Relaxed crystal structures

BaCa2In6O12 (P-6), relaxed in HSE06:
{"group": "P-6", "cell": {"a": 9.894, "c": 3.244}, "sites": [["Ba", "1a", 0, 0, 0], ["Ca", "1c", "1/3", "2/3", 0], ["Ca", "1f", "2/3", "1/3", 0.5], ["In", "3j", 0.005, 0.3529, 0], ["In", "3k", 0.3523, 0.3481, 0.5], ["O", "3j", 0.1119, 0.802, 0], ["O", "3j", 0.5315, 0.3982, 0], ["O", "3k", 0.1299, 0.5284, 0.5], ["O", "3k", 0.2865, 0.1018, 0.5]]}

BaSr2In6O12 (P-6), relaxed in HSE06:
{"group": "P-6", "cell": {"a": 9.983, "c": 3.303}, "sites": [["Ba", "1a", 0, 0, 0], ["Sr", "1c", "1/3", "2/3", 0], ["Sr", "1f", "2/3", "1/3", 0.5], ["In", "3j", 0.0021, 0.3508, 0], ["In", "3k", 0.3496, 0.3485, 0.5], ["O", "3j", 0.114, 0.8035, 0], ["O", "3j", 0.5228, 0.3979, 0], ["O", "3k", 0.1214, 0.5205, 0.5], ["O", "3k", 0.2883, 0.1042, 0.5]]}

SrCa2In6O12 (P-6), relaxed in HSE06:
{"group": "P-6", "cell": {"a": 9.813, "c": 3.241}, "sites": [["Sr", "1a", 0, 0, 0], ["Ca", "1c", "1/3", "2/3", 0], ["Ca", "1f", "2/3", "1/3", 0.5], ["In", "3j", 0.0039, 0.3497, 0], ["In", "3k", 0.3494, 0.3465, 0.5], ["O", "3j", 0.1085, 0.8065, 0], ["O", "3j", 0.5313, 0.398, 0], ["O", "3k", 0.1301, 0.528, 0.5], ["O", "3k", 0.278, 0.0984, 0.5]]}

BaCa2Ga6O12 (P-6), relaxed in HSE06:
{"group": "P-6", "cell": {"a": 9.3, "c": 3.021}, "sites": [["Ba", "1a", 0, 0, 0], ["Ca", "1c", "1/3", "2/3", 0], ["Ca", "1f", "2/3", "1/3", 0.5], ["Ga", "3j", 0.006, 0.3568, 0], ["Ga", "3k", 0.3558, 0.3524, 0.5], ["O", "3j", 0.1161, 0.7943, 0], ["O", "3j", 0.5244, 0.4011, 0], ["O", "3k", 0.1206, 0.5212, 0.5], ["O", "3k", 0.301, 0.1078, 0.5]]}

BaMg2In6O12 (P-6), relaxed in HSE06:
{"group": "P-6", "cell": {"a": 9.796, "c": 3.145}, "sites": [["Ba", "1a", 0, 0, 0], ["Mg", "1c", "1/3", "2/3", 0], ["Mg", "1f", "2/3", "1/3", 0.5], ["In", "3j", 0.0107, 0.3564, 0], ["In", "3k", 0.3568, 0.3467, 0.5], ["O", "3j", 0.1076, 0.8005, 0], ["O", "3j", 0.5441, 0.3991, 0], ["O", "3k", 0.142, 0.5402, 0.5], ["O", "3k", 0.284, 0.0981, 0.5]]}

CaIn2O4 (P-6), relaxed in HSE06:
{"group": "P-6", "cell": {"a": 9.748, "c": 3.243}, "sites": [["Ca", "1a", 0, 0, 0], ["Ca", "1c", "1/3", "2/3", 0], ["Ca", "1f", "2/3", "1/3", 0.5], ["In", "3j", 0.0024, 0.3477, 0], ["In", "3k", 0.3465, 0.3445, 0.5], ["O", "3j", 0.1045, 0.8126, 0], ["O", "3j", 0.5301, 0.3971, 0], ["O", "3k", 0.1307, 0.5285, 0.5], ["O", "3k", 0.2758, 0.0974, 0.5]]}
